Relaxed structures from a DFT study of these cases:
- a Ga vacancy with added 2 H near the interface of amorphous SiO2 on amorphous InGaZnO4 (model 2)
- a Ga vacancy near the interface of amorphous SiO2 on amorphous InGaZnO4 (model 2)

They can include metastable forms and reference structures, such as a clean host or a free molecule. Learned potentials proposed many of the starting structures, and made any amorphous part.

A periodic cell (Ga19H2In20O150Si35Zn20, net moment 1 μB), relaxed in r2SCAN:
246
Lattice="11 0 0 0 11 0 0 0 26.7144" pbc="T T T"
In 8.363 5.824 0.113
In 10.972 9.04 0.08
O 3.452 9.107 0.055
O 6.967 1.468 0.166
Zn 9.004 1.172 0.25
Zn 10.69 3.541 0.646
O 7.216 3.976 0.552
O 6.624 6.932 0.72
O 6.768 9.506 0.91
Zn 5.876 0.201 1.003
O 9.722 10.554 1.006
Ga 2.517 10.54 1.102
Zn 2.653 7.594 1.22
O 9.694 7.809 1.29
O 3.925 6.275 1.704
O 4.205 0.035 1.795
O 9.505 2.416 1.798
Zn 2.324 2.571 1.764
O 1.439 9.178 1.813
O 0.986 4.084 2.046
O 9.036 5.347 2.113
O 1.603 0.861 2.165
In 8.459 9.246 2.276
Zn 10.669 6.578 2.383
Zn 10.538 0.748 2.466
In 7.871 3.456 2.603
In 5.694 6.674 2.609
O 3.529 3.358 2.97
O 1.454 6.85 2.961
In 2.816 5.27 3.209
O 6.583 2.017 3.38
O 7.441 7.657 3.468
Ga 4.547 10.278 3.476
Ga 1.618 8.605 3.649
O 8.926 10.83 3.561
O 6.726 5.081 3.681
O 3.522 8.769 3.717
In 0.047 3.638 3.85
O 6.35 10.211 3.773
Ga 8.459 5.997 3.87
Zn 4.799 2.425 4.046
Zn 1.905 0.848 4.276
O 0.145 1.655 4.262
Ga 7.352 0.686 4.44
O 9.115 4.083 4.434
O 4.425 6.273 4.436
O 10.036 6.755 4.444
O 3.848 0.648 4.498
O 0.904 10.035 4.63
O 1.535 4.662 5.124
Zn 6.858 8.693 5.13
Zn 10.084 0.12 5.172
Ga 5.713 5.16 5.372
Ga 3.706 7.733 5.467
O 4.553 3.663 5.629
O 1.784 7.806 5.554
O 8.614 1.35 5.68
O 5.017 9.026 5.983
In 0.242 6.358 6.119
O 8.27 9.579 6.13
Ga 2.764 3.64 6.186
O 6.648 6.732 6.175
O 6.154 1.005 6.275
O 2.352 1.822 6.284
In 8.991 3.254 6.442
In 4.286 0.101 6.524
O 7.004 4.229 6.494
Ga 1.087 9.497 6.477
O 3.956 6.687 7.043
O 10.986 10.989 6.961
O 9.522 5.317 7.167
Zn 7.825 0.391 7.299
O 2.684 9.907 7.284
Ga 0.901 1.505 7.421
Zn 6.111 2.702 7.361
Ga 7.698 5.791 7.408
O 10.856 8.321 7.442
O 10.845 3.006 7.457
Zn 5.546 7.752 7.513
Ga 9.046 8.842 7.581
O 2.821 4.111 7.962
O 8.022 2.269 8.206
O 1.065 6.108 8.184
Ga 2.979 5.955 8.395
O 8.212 7.418 8.419
O 4.436 0.616 8.609
Zn 10.934 4.56 8.608
O 8.414 10.156 8.798
Zn 3.372 2.539 9.004
O 1.699 1.491 9.099
O 5.365 3.08 9.135
O 5.472 8.772 9.062
O 7.18 5.25 9.191
Ga 0.66 7.813 9.222
In 3.573 9.682 9.173
O 2.562 7.744 9.57
O 4.233 5.841 9.798
Ga 8.624 2.735 9.859
Ga 8.724 6.209 9.868
Ga 5.616 4.673 10.047
O 0.531 9.593 9.978
Zn 9.902 10.63 9.979
O 9.512 4.418 10.182
O 9.996 1.563 10.322
O 10.371 7.06 10.308
In 7.118 9.001 10.264
In 5.383 1.24 10.408
Ga 0.754 2.048 10.526
O 1.016 3.872 10.901
O 3.81 2.465 11.059
O 3.558 10.504 11.092
O 7.402 2.191 11.183
H 1.889 4.187 11.239
Ga 3.602 7.024 11.167
O 7.911 7.195 11.226
O 6.204 10.593 11.392
O 8.836 9.808 11.533
H 3.259 2.042 11.734
In 1.613 10.031 11.7
O 5.775 4.756 11.936
Zn 10.573 4.817 11.898
O 1.148 1.102 12.045
O 5.217 7.776 11.96
O 2.765 5.618 12.138
In 9.713 8.018 12.289
O 2.624 8.221 12.342
In 7.8 0.431 12.459
Zn 6.872 3.379 12.735
In 6.742 6.478 12.8
In 4.431 9.576 12.812
O 10.712 6.343 12.991
Zn 1.517 6.811 13.188
O 0.241 9.277 13.268
O 6.398 1.733 13.621
O 3.052 3.073 13.556
O 10.31 3.538 13.631
O 8.038 4.77 13.58
In 0.355 1.78 13.761
In 3.801 5.033 13.786
O 9.369 0.715 13.865
O 8.197 7.663 13.886
O 2.554 10.421 13.854
O 5.729 10.345 14.245
O 5.444 6.181 14.471
Si 1.245 9.757 14.472
Si 9.136 4.151 14.61
O 2.15 2.738 14.695
Si 5.798 0.831 14.844
O 2.403 6.235 15.007
O 0.356 10.973 15.215
Si 9.688 10.945 15.267
O 4.354 1.345 15.402
O 8.309 3.01 15.43
Si 8.186 8.135 15.425
O 8.926 9.57 15.439
O 1.437 8.612 15.582
O 4.065 8.136 15.656
O 9.83 5.013 15.81
Si 5.361 7.174 15.773
Si 3.319 2.448 15.852
O 6.643 8.114 15.925
Si 2.574 7.529 15.972
O 6.792 0.997 16.135
O 4.066 3.903 16.063
O 9.376 0.883 16.523
Si 8.095 1.864 16.543
O 8.963 7.286 16.545
O 5.168 6.151 17.017
O 2.414 2.062 17.093
Si 9.391 5.855 17.13
Si 4.721 4.652 17.387
O 2.486 7.357 17.572
O 5.963 3.783 17.886
O 8.181 5.124 17.923
O 8.106 2.462 18.037
O 10.549 6.103 18.224
O 0.499 0.738 18.298
Si 1.767 1.743 18.528
Si 7.439 3.835 18.555
O 3.643 4.664 18.571
Si 2.564 7.807 19.126
O 1.266 3.112 19.214
O 9.827 9.696 19.292
O 2.894 0.987 19.419
O 3.007 9.343 19.369
Si 10.777 0.003 19.554
Si 10.862 6.492 19.773
O 1.132 7.484 19.784
O 3.636 6.907 19.913
Si 3.795 5.317 20.062
O 7.417 3.852 20.164
Si 2.607 10.63 20.28
O 9.88 1.089 20.365
O 9.705 7.368 20.511
O 1.016 10.554 20.51
Si 1.233 3.894 20.637
O 0.134 5.09 20.557
O 5.253 5.136 20.66
Si 9.291 8.928 20.664
O 2.663 4.595 20.948
O 7.704 8.99 21.018
Si 6.484 4.405 21.381
O 3.312 10.752 21.708
Si 9.377 0.552 21.818
O 0.991 2.763 21.762
O 7.756 0.494 21.89
O 9.858 9.952 21.85
Si 7.214 9.979 22.24
O 5.859 3.195 22.25
O 7.276 5.462 22.279
O 5.625 9.845 22.286
Si 4.369 10.632 22.918
O 10.011 1.497 22.954
Si 0.441 2.239 23.186
O 4.902 1.062 23.445
O 9.572 4.989 23.409
O 8.759 7.401 23.377
Si 8.209 5.874 23.54
Si 5.304 2.609 23.637
O 7.822 9.736 23.727
O 1.357 1.208 24.047
O 3.938 3.337 24.184
O 0.446 3.492 24.184
O 3.728 9.832 24.16
O 0.903 6.008 24.288
Si 8.833 8.655 24.405
Si 10.739 4.894 24.502
O 6.456 2.841 24.763
O 3.207 7.318 24.797
O 7.513 5.639 24.946
O 10.277 9.144 24.853
Si 3.936 8.69 25.292
Si 2.03 6.369 25.396
O 5.54 8.444 25.417
Si 1.169 1.284 25.675
Si 3.442 3.516 25.718
O 8.104 8.184 25.801
O 2.726 4.949 25.905
O 10.192 4.908 26.049
O 10.752 1.87 26.193
O 2.359 2.361 26.257
O 1.471 10.823 26.282
Si 6.356 2.93 26.388
Si 6.671 8.289 26.542
O 1.287 7.154 26.597
O 4.743 3.185 26.669

A periodic cell (Ga19H2In20O150Si35Zn20, charge -1), relaxed in r2SCAN:
246
Lattice="11 0 0 0 11 0 0 0 26.7144" pbc="T T T"
O 6.982 1.433 0.145
In 8.373 5.769 0.09
In 10.992 9.043 0.099
Zn 9.021 1.161 0.245
O 3.51 9.069 0.151
O 7.245 3.935 0.517
Zn 10.714 3.524 0.646
O 6.691 6.91 0.739
O 6.814 9.493 0.92
O 9.743 10.557 1.013
Zn 5.921 0.191 1.064
Ga 2.539 10.537 1.125
Zn 2.654 7.578 1.262
O 9.73 7.83 1.326
O 3.947 6.255 1.697
O 4.225 0.05 1.809
O 9.514 2.409 1.782
Zn 2.341 2.566 1.77
O 1.44 9.187 1.83
O 0.998 4.08 2.049
O 9.054 5.334 2.091
O 1.616 0.863 2.167
In 8.49 9.249 2.307
Zn 10.69 6.563 2.378
Zn 10.548 0.748 2.475
In 7.881 3.439 2.596
In 5.709 6.673 2.6
O 3.563 3.36 2.946
O 1.478 6.847 2.95
In 2.833 5.26 3.219
O 6.579 1.995 3.336
O 7.458 7.648 3.461
Ga 4.548 10.275 3.487
O 6.728 5.071 3.638
O 8.928 10.847 3.57
Ga 1.608 8.601 3.667
O 3.516 8.772 3.723
O 6.354 10.206 3.751
In 0.052 3.647 3.854
Ga 8.47 5.979 3.851
Zn 4.805 2.411 4.047
O 0.149 1.663 4.249
Zn 1.898 0.848 4.298
O 9.114 4.071 4.41
O 4.425 6.283 4.418
O 10.057 6.732 4.417
O 3.837 0.645 4.492
Ga 7.335 0.698 4.464
O 0.892 10.038 4.629
O 1.544 4.656 5.098
Zn 6.855 8.695 5.117
Zn 10.077 0.152 5.197
Ga 5.705 5.158 5.332
Ga 3.701 7.744 5.467
O 4.528 3.675 5.61
O 1.77 7.803 5.555
O 8.617 1.374 5.682
O 5.018 9.034 5.989
O 6.636 6.747 6.096
O 8.253 9.61 6.105
O 6.142 1.041 6.16
Ga 2.749 3.636 6.195
In 0.197 6.354 6.151
O 2.373 1.817 6.288
O 6.998 4.229 6.404
In 4.281 0.129 6.527
In 9.02 3.265 6.472
Ga 1.07 9.516 6.481
O 0.008 0.027 6.96
O 3.961 6.689 7.019
O 9.497 5.32 7.08
Zn 7.768 0.425 7.312
Zn 6.066 2.734 7.296
Ga 7.7 5.801 7.313
O 2.674 9.925 7.275
O 10.905 3.042 7.433
O 10.814 8.36 7.412
Ga 0.944 1.516 7.478
Zn 5.578 7.735 7.491
Ga 8.995 8.859 7.573
O 2.713 4.218 7.928
O 7.953 2.299 8.154
O 1.009 6.153 8.158
O 8.175 7.406 8.346
Ga 2.926 6.062 8.374
O 4.778 0.308 8.555
Zn 0.176 4.44 8.793
O 8.313 10.139 8.784
O 5.218 3.069 9.005
O 7.101 5.262 9.038
O 1.779 1.514 9.133
In 3.603 9.64 9.142
Ga 0.598 7.831 9.201
O 5.373 8.474 9.179
Zn 3.121 2.993 9.341
O 2.529 7.748 9.513
Ga 8.57 2.693 9.832
O 4.122 5.76 9.815
Ga 8.663 6.14 9.808
Ga 5.599 4.64 9.937
O 0.452 9.576 10.001
Zn 9.792 10.592 10.018
O 9.966 1.512 10.083
O 9.366 4.386 10.193
O 10.289 7.053 10.214
In 7.035 8.939 10.289
In 5.247 1.253 10.357
Ga 0.674 2.049 10.515
O 0.969 3.872 10.575
O 3.491 10.568 11.007
O 7.32 2.09 11.09
O 3.864 2.608 11.091
Ga 3.714 7.102 11.103
O 7.862 7.123 11.167
O 6.073 10.559 11.34
O 8.723 9.737 11.513
O 5.92 4.744 11.747
H 2.584 4.917 11.73
In 1.565 10.123 11.676
Zn 10.658 4.691 11.823
H 3.47 2.761 12.014
O 5.275 7.815 11.957
O 0.887 1.1 12.056
O 2.855 5.727 12.201
In 9.666 7.939 12.205
O 2.694 8.269 12.235
In 7.594 0.36 12.476
Zn 6.913 3.361 12.636
In 4.396 9.64 12.749
O 10.772 6.294 12.827
In 6.722 6.388 12.773
Zn 1.457 7.04 13.162
O 0.303 9.079 13.228
O 2.829 3.244 13.309
O 6.206 1.836 13.526
O 8.088 4.695 13.523
O 10.406 3.486 13.564
O 9.003 0.692 13.843
In 1.093 2.191 13.777
O 8.205 7.553 13.817
O 2.459 10.486 13.752
In 3.537 4.929 14.1
O 5.654 10.456 14.18
O 5.304 6.116 14.391
Si 1.153 9.833 14.426
Si 9.222 4.079 14.534
Si 5.648 0.964 14.778
O 0.198 0.009 15.014
O 2.254 6.393 14.998
Si 9.563 10.959 15.135
O 4.182 1.441 15.283
Si 8.188 8.082 15.341
O 8.957 9.484 15.336
O 8.38 2.997 15.414
O 4.058 8.172 15.562
O 1.462 8.809 15.635
O 1.658 2.463 15.687
O 9.873 5.011 15.726
Si 5.316 7.155 15.667
O 6.616 8.072 15.766
Si 2.552 7.672 15.961
O 6.645 1.135 16.064
Si 3.18 2.384 16.107
O 3.92 3.932 16.125
O 9.234 0.758 16.498
Si 8.043 1.841 16.481
O 8.897 7.231 16.504
O 5.117 6.175 16.945
Si 9.408 5.815 17.054
Si 4.67 4.691 17.392
O 2.545 7.463 17.558
O 3.155 1.943 17.654
O 5.934 3.842 17.857
O 8.233 5.06 17.879
O 8.028 2.417 17.995
O 10.557 6.125 18.157
O 0.748 0.766 18.395
Si 7.42 3.814 18.501
O 3.653 4.782 18.624
Si 2.02 1.755 18.77
Si 2.584 7.885 19.118
O 1.398 3.162 19.266
O 9.859 9.764 19.259
O 2.996 9.426 19.386
Si 10.865 0.031 19.551
Si 10.868 6.527 19.7
O 1.143 7.513 19.728
O 2.894 1.05 19.948
O 3.659 7.019 19.941
O 7.384 3.858 20.116
Si 3.817 5.43 20.105
O 9.957 1.122 20.358
O 9.713 7.413 20.439
O 0.149 5.14 20.513
Si 2.575 10.56 20.479
Si 9.308 8.975 20.613
O 0.977 10.459 20.597
Si 1.28 3.979 20.658
O 5.277 5.242 20.701
O 2.682 4.727 21.009
O 7.719 9.034 20.989
Si 6.505 4.442 21.351
Si 9.422 0.581 21.798
O 1.016 2.865 21.8
O 9.848 9.968 21.841
O 7.798 0.531 21.896
O 3.226 10.417 21.924
O 5.863 3.253 22.239
O 7.36 5.461 22.238
Si 7.267 10.008 22.24
O 5.678 9.872 22.34
O 10.058 1.517 22.945
Si 4.4 10.597 23
Si 0.479 2.269 23.195
O 4.84 1.111 23.335
O 9.628 4.99 23.41
O 8.808 7.402 23.374
Si 8.261 5.872 23.517
Si 5.293 2.63 23.6
O 7.873 9.74 23.728
O 1.393 1.221 24.045
O 3.947 3.368 24.183
O 0.482 3.49 24.237
O 0.942 6.016 24.3
Si 8.88 8.655 24.403
O 3.875 9.918 24.358
Si 10.781 4.902 24.516
O 6.45 2.793 24.737
O 3.222 7.36 24.821
O 7.544 5.621 24.912
O 10.321 9.146 24.862
Si 2.06 6.387 25.414
Si 3.996 8.68 25.384
O 5.584 8.363 25.465
Si 1.207 1.28 25.675
Si 3.464 3.528 25.721
O 8.157 8.169 25.8
O 2.763 4.969 25.92
O 10.225 4.913 26.059
O 10.784 1.848 26.201
O 2.379 2.375 26.261
O 1.53 10.82 26.279
Si 6.37 2.891 26.363
O 1.303 7.157 26.614
Si 6.738 8.267 26.565
O 4.768 3.176 26.66

A periodic cell (Ga19H2In20O150Si35Zn20, charge -1), relaxed in r2SCAN:
246
Lattice="11 0 0 0 11 0 0 0 26.7144" pbc="T T T"
O 6.979 1.433 0.148
In 8.372 5.761 0.083
In 10.99 9.045 0.093
Zn 9.021 1.166 0.245
O 3.517 9.063 0.153
O 7.245 3.934 0.524
Zn 10.72 3.525 0.652
O 6.691 6.901 0.732
O 6.817 9.487 0.911
Zn 5.914 0.176 1.04
O 9.742 10.56 1.011
Ga 2.542 10.531 1.12
Zn 2.657 7.573 1.261
O 9.733 7.838 1.324
O 3.948 6.245 1.693
O 4.226 0.051 1.804
O 9.518 2.408 1.783
Zn 2.353 2.561 1.777
O 1.442 9.185 1.826
O 1.007 4.072 2.058
O 9.061 5.336 2.083
O 1.617 0.859 2.161
In 8.493 9.257 2.305
Zn 10.695 6.567 2.367
Zn 10.549 0.75 2.477
In 7.891 3.441 2.603
In 5.712 6.67 2.592
O 1.484 6.843 2.95
O 3.567 3.353 2.965
In 2.837 5.255 3.218
O 6.588 2.01 3.36
O 7.46 7.654 3.446
Ga 4.559 10.275 3.482
O 6.738 5.076 3.635
O 8.939 10.853 3.575
Ga 1.618 8.6 3.66
O 3.529 8.766 3.702
O 6.366 10.217 3.742
Ga 8.476 5.986 3.839
In 0.066 3.643 3.869
Zn 4.813 2.413 4.068
Zn 1.908 0.833 4.275
O 0.168 1.658 4.257
O 9.126 4.073 4.408
O 4.437 6.278 4.409
O 10.058 6.749 4.4
O 3.84 0.641 4.486
Ga 7.344 0.704 4.473
O 0.905 10.034 4.627
O 1.561 4.653 5.106
Zn 6.869 8.706 5.102
Zn 10.085 0.155 5.205
Ga 5.719 5.166 5.335
Ga 3.715 7.739 5.453
O 1.79 7.805 5.546
O 4.539 3.682 5.641
O 8.625 1.375 5.699
O 5.02 9.039 5.967
In 0.197 6.375 6.129
O 6.665 6.764 6.075
O 8.256 9.617 6.106
O 6.141 1.046 6.166
Ga 2.76 3.642 6.216
O 2.424 1.814 6.323
O 7.009 4.242 6.402
In 4.274 0.132 6.527
In 9.027 3.268 6.483
Ga 1.086 9.506 6.481
O 0.027 0.016 6.959
O 9.521 5.315 7.048
O 3.995 6.669 7
Zn 7.764 0.43 7.327
Zn 6.067 2.748 7.291
Ga 7.745 5.832 7.284
O 2.681 9.923 7.288
O 10.939 3.009 7.388
O 10.815 8.361 7.4
Ga 0.98 1.484 7.482
Zn 5.601 7.748 7.46
Ga 8.999 8.868 7.577
O 2.668 4.231 7.965
O 1.037 6.182 8.106
O 7.944 2.312 8.17
Ga 2.954 6.122 8.386
O 8.214 7.401 8.358
O 4.772 0.302 8.55
Zn 0.479 4.375 8.659
O 8.3 10.134 8.789
O 5.198 3.085 9.018
O 7.152 5.257 8.989
O 5.402 8.484 9.141
O 1.798 1.524 9.156
Ga 0.596 7.821 9.197
In 3.616 9.606 9.16
Zn 3.147 2.972 9.358
O 2.515 7.744 9.495
O 4.165 5.789 9.801
Ga 8.704 6.082 9.828
Ga 8.561 2.674 9.861
Ga 5.654 4.701 9.861
O 0.426 9.564 9.996
Zn 9.758 10.561 10.049
O 9.949 1.476 10.068
O 10.319 7 10.225
In 5.279 1.208 10.332
In 7.041 8.874 10.297
O 9.22 4.341 10.404
Ga 0.635 2.035 10.514
O 0.917 3.845 10.501
O 3.485 10.62 10.989
O 7.293 2.003 11.087
O 3.875 2.573 11.213
Ga 3.716 6.98 11.229
O 7.865 7.062 11.173
O 6.05 10.498 11.328
H 4.404 3.352 11.473
O 8.697 9.688 11.534
O 5.885 4.649 11.704
In 1.557 10.122 11.654
Zn 10.697 4.699 11.79
O 5.297 7.787 11.966
O 0.882 1.103 12.06
In 9.668 7.898 12.229
O 2.689 8.307 12.194
O 2.912 5.714 12.307
In 7.529 0.281 12.519
H 3.09 2.878 12.609
Zn 7 3.322 12.598
In 4.383 9.623 12.721
In 6.709 6.33 12.771
O 10.776 6.265 12.855
Zn 1.518 6.925 13.081
O 0.271 9.091 13.198
O 6.173 1.868 13.531
O 2.723 3.145 13.486
O 8.068 4.676 13.534
O 10.382 3.453 13.597
O 2.432 10.488 13.748
O 8.973 0.676 13.842
O 8.188 7.516 13.829
In 0.914 2.036 13.886
In 3.492 4.972 14.101
O 5.668 10.474 14.133
O 5.336 6.081 14.41
Si 1.133 9.802 14.399
Si 9.205 4.073 14.55
Si 5.63 0.973 14.77
O 0.172 0.003 14.985
O 2.196 6.346 15.081
Si 9.529 10.934 15.134
O 4.161 1.415 15.295
Si 8.157 8.06 15.345
O 8.945 9.457 15.331
O 8.367 2.989 15.434
O 4.024 8.144 15.512
O 1.432 8.799 15.622
O 1.621 2.421 15.732
O 9.85 5.016 15.732
Si 5.299 7.148 15.654
O 6.584 8.09 15.764
Si 2.521 7.661 15.965
O 6.632 1.116 16.054
Si 3.157 2.369 16.109
O 3.89 3.925 16.098
O 9.217 0.739 16.495
Si 8.024 1.825 16.486
O 8.844 7.218 16.528
O 5.082 6.182 16.942
Si 9.391 5.811 17.067
Si 4.648 4.688 17.37
O 2.548 7.517 17.568
O 3.163 1.954 17.666
O 5.924 3.844 17.818
O 8.238 5.034 17.901
O 7.997 2.389 18.002
O 10.548 6.14 18.157
O 0.749 0.767 18.401
Si 7.397 3.796 18.495
O 3.647 4.773 18.616
Si 2.018 1.762 18.774
Si 2.582 7.902 19.131
O 1.385 3.167 19.263
O 9.862 9.769 19.263
O 2.999 9.437 19.421
Si 10.863 0.038 19.558
Si 10.864 6.536 19.701
O 1.139 7.52 19.735
O 3.655 7.018 19.937
O 2.889 1.065 19.958
O 7.347 3.833 20.109
Si 3.81 5.428 20.095
O 9.948 1.127 20.361
O 9.707 7.419 20.442
O 0.141 5.146 20.511
Si 2.57 10.578 20.499
Si 9.303 8.98 20.614
O 0.972 10.475 20.613
Si 1.27 3.984 20.655
O 5.266 5.242 20.704
O 2.673 4.729 21.001
O 7.713 9.041 20.986
Si 6.491 4.436 21.35
Si 9.416 0.584 21.803
O 1.008 2.87 21.8
O 9.841 9.972 21.845
O 7.793 0.534 21.905
O 3.217 10.444 21.946
O 5.851 3.254 22.246
O 7.364 5.449 22.227
Si 7.261 10.01 22.241
O 5.67 9.876 22.338
O 10.056 1.519 22.949
Si 4.4 10.602 23.012
Si 0.478 2.271 23.195
O 4.851 1.109 23.361
O 9.63 4.986 23.409
O 8.805 7.396 23.366
Si 8.26 5.864 23.509
Si 5.292 2.634 23.611
O 7.865 9.732 23.727
O 1.393 1.221 24.045
O 3.943 3.369 24.19
O 0.486 3.49 24.239
O 0.941 6.017 24.3
Si 8.879 8.648 24.396
O 3.877 9.915 24.366
Si 10.782 4.9 24.516
O 6.45 2.804 24.745
O 3.222 7.355 24.822
O 7.542 5.614 24.904
O 10.318 9.143 24.855
Si 2.057 6.385 25.415
Si 3.999 8.673 25.385
O 5.587 8.354 25.46
Si 1.207 1.279 25.675
Si 3.461 3.527 25.728
O 8.161 8.157 25.794
O 2.756 4.967 25.926
O 10.226 4.91 26.059
O 10.786 1.848 26.202
O 2.38 2.371 26.266
O 1.531 10.816 26.276
Si 6.367 2.893 26.37
O 1.302 7.157 26.614
Si 6.742 8.258 26.559
O 4.765 3.178 26.668

A periodic cell (Ga19H2In20O150Si35Zn20, charge -1), relaxed in r2SCAN:
246
Lattice="11 0 0 0 11 0 0 0 26.7144" pbc="T T T"
O 6.981 1.438 0.149
In 8.377 5.765 0.086
In 10.989 9.045 0.09
Zn 9.023 1.167 0.244
O 3.514 9.061 0.152
O 7.244 3.939 0.528
Zn 10.723 3.524 0.651
O 6.694 6.904 0.734
O 6.815 9.489 0.912
Zn 5.915 0.18 1.041
O 9.742 10.56 1.01
Ga 2.542 10.529 1.118
Zn 2.656 7.571 1.26
O 9.731 7.835 1.319
O 3.948 6.245 1.693
O 4.226 0.05 1.802
O 9.52 2.408 1.784
Zn 2.356 2.559 1.777
O 1.44 9.184 1.825
O 1.01 4.071 2.058
O 9.064 5.336 2.086
O 1.618 0.857 2.16
In 8.492 9.256 2.303
Zn 10.695 6.569 2.368
Zn 10.549 0.749 2.477
In 7.892 3.441 2.603
In 5.712 6.669 2.592
O 1.483 6.843 2.95
O 3.57 3.352 2.965
In 2.837 5.254 3.217
O 6.589 2.009 3.358
O 7.461 7.654 3.447
Ga 4.558 10.274 3.48
O 6.739 5.076 3.636
O 8.94 10.852 3.575
Ga 1.618 8.6 3.659
O 3.528 8.766 3.702
O 6.365 10.216 3.742
Ga 8.477 5.986 3.841
In 0.066 3.642 3.868
Zn 4.814 2.412 4.069
Zn 1.908 0.832 4.276
O 0.168 1.657 4.256
O 9.127 4.072 4.409
O 4.437 6.278 4.409
O 10.058 6.751 4.401
O 3.84 0.641 4.485
Ga 7.345 0.703 4.473
O 0.905 10.034 4.627
O 1.561 4.652 5.106
Zn 6.868 8.706 5.101
Zn 10.086 0.154 5.205
Ga 5.719 5.165 5.335
Ga 3.715 7.739 5.453
O 1.789 7.805 5.546
O 4.539 3.682 5.641
O 8.625 1.374 5.699
O 5.02 9.038 5.966
In 0.197 6.375 6.13
O 6.665 6.763 6.076
O 8.255 9.617 6.107
O 6.14 1.046 6.166
Ga 2.76 3.642 6.216
O 2.424 1.813 6.322
O 7.009 4.241 6.402
In 4.274 0.132 6.526
In 9.028 3.267 6.483
Ga 1.086 9.506 6.481
O 0.028 0.017 6.96
O 9.521 5.315 7.048
O 3.994 6.67 7
Zn 7.763 0.429 7.327
Zn 6.066 2.748 7.292
Ga 7.745 5.83 7.284
O 2.682 9.922 7.288
O 10.939 3.009 7.388
O 10.815 8.361 7.401
Ga 0.981 1.484 7.483
Zn 5.601 7.749 7.46
Ga 8.998 8.867 7.577
O 2.667 4.232 7.965
O 1.037 6.183 8.106
O 7.944 2.312 8.17
Ga 2.954 6.123 8.387
O 8.214 7.399 8.358
O 4.775 0.3 8.55
Zn 0.476 4.376 8.658
O 8.299 10.133 8.789
O 5.196 3.086 9.019
O 7.152 5.255 8.99
O 5.402 8.484 9.141
O 1.799 1.525 9.157
Ga 0.596 7.822 9.197
In 3.616 9.606 9.161
Zn 3.144 2.979 9.365
O 2.515 7.744 9.497
O 4.165 5.789 9.802
Ga 8.705 6.083 9.829
Ga 8.562 2.675 9.86
Ga 5.653 4.701 9.862
O 0.426 9.565 9.996
Zn 9.758 10.561 10.048
O 9.948 1.476 10.065
O 10.319 7.001 10.226
In 5.277 1.209 10.331
In 7.039 8.874 10.299
O 9.223 4.341 10.402
Ga 0.634 2.036 10.513
O 0.919 3.845 10.5
O 3.485 10.623 10.988
O 7.293 2.006 11.086
O 3.877 2.575 11.216
Ga 3.715 6.983 11.229
O 7.866 7.063 11.174
O 6.049 10.501 11.328
H 4.409 3.351 11.479
O 8.696 9.689 11.534
O 5.886 4.65 11.704
In 1.556 10.124 11.655
Zn 10.7 4.701 11.79
O 5.298 7.79 11.964
O 0.879 1.105 12.061
In 9.668 7.899 12.23
O 2.69 8.311 12.195
O 2.91 5.718 12.308
In 7.529 0.284 12.518
H 3.089 2.884 12.609
Zn 7.003 3.325 12.598
In 4.383 9.626 12.722
In 6.708 6.333 12.772
O 10.777 6.267 12.855
Zn 1.518 6.931 13.083
O 0.272 9.093 13.2
O 6.175 1.87 13.529
O 2.72 3.152 13.484
O 8.068 4.68 13.534
O 10.381 3.455 13.596
O 2.431 10.492 13.748
O 8.972 0.679 13.842
O 8.187 7.519 13.829
In 0.914 2.039 13.886
In 3.49 4.977 14.103
O 5.667 10.477 14.132
O 5.335 6.087 14.41
Si 1.132 9.806 14.4
Si 9.205 4.076 14.549
Si 5.63 0.976 14.768
O 0.171 0.008 14.985
O 2.196 6.352 15.084
Si 9.529 10.937 15.134
O 4.16 1.421 15.29
Si 8.157 8.063 15.346
O 8.946 9.459 15.332
O 8.367 2.993 15.435
O 4.024 8.151 15.513
O 1.432 8.805 15.625
O 1.621 2.428 15.732
O 9.851 5.02 15.731
Si 5.298 7.154 15.655
O 6.584 8.095 15.764
Si 2.521 7.667 15.967
O 6.63 1.121 16.053
Si 3.157 2.374 16.107
O 3.892 3.93 16.097
O 9.215 0.743 16.495
Si 8.023 1.828 16.486
O 8.842 7.22 16.529
O 5.08 6.187 16.942
Si 9.394 5.814 17.067
Si 4.649 4.693 17.37
O 2.549 7.525 17.571
O 3.164 1.956 17.663
O 5.927 3.852 17.819
O 8.245 5.035 17.904
O 7.995 2.392 18.002
O 10.553 6.146 18.153
O 0.75 0.769 18.397
Si 7.399 3.8 18.497
O 3.647 4.775 18.615
Si 2.019 1.764 18.77
Si 2.585 7.905 19.135
O 1.383 3.168 19.26
O 9.863 9.771 19.259
O 3.005 9.439 19.429
Si 10.864 0.04 19.555
Si 10.866 6.538 19.699
O 1.142 7.521 19.738
O 3.659 7.018 19.938
O 2.89 1.068 19.955
O 7.35 3.837 20.111
Si 3.809 5.428 20.096
O 9.948 1.129 20.357
O 9.708 7.421 20.438
O 0.138 5.146 20.507
Si 2.571 10.584 20.5
Si 9.303 8.982 20.609
O 0.973 10.478 20.61
Si 1.268 3.985 20.652
O 5.263 5.237 20.706
O 2.67 4.73 20.999
O 7.713 9.043 20.98
Si 6.49 4.434 21.352
Si 9.415 0.586 21.798
O 1.006 2.87 21.796
O 9.84 9.973 21.84
O 7.792 0.536 21.9
O 3.213 10.463 21.951
O 5.853 3.247 22.245
O 7.358 5.448 22.233
Si 7.259 10.012 22.234
O 5.668 9.88 22.33
O 10.056 1.518 22.946
Si 4.402 10.605 23.014
Si 0.478 2.27 23.192
O 4.859 1.107 23.377
O 9.627 4.986 23.409
O 8.803 7.397 23.365
Si 8.258 5.866 23.511
Si 5.297 2.634 23.615
O 7.862 9.733 23.722
O 1.392 1.222 24.043
O 3.947 3.37 24.19
O 0.484 3.49 24.236
O 0.939 6.016 24.299
Si 8.876 8.651 24.393
O 3.877 9.909 24.362
Si 10.78 4.899 24.515
O 6.455 2.813 24.747
O 3.222 7.351 24.821
O 7.544 5.619 24.909
O 10.316 9.145 24.852
Si 2.056 6.384 25.414
Si 3.998 8.67 25.384
O 5.585 8.351 25.461
Si 1.208 1.278 25.673
Si 3.461 3.527 25.727
O 8.159 8.164 25.793
O 2.754 4.965 25.925
O 10.227 4.908 26.059
O 10.787 1.848 26.202
O 2.382 2.37 26.263
O 1.53 10.815 26.274
Si 6.369 2.898 26.373
O 1.3 7.156 26.613
Si 6.741 8.26 26.559
O 4.765 3.18 26.668
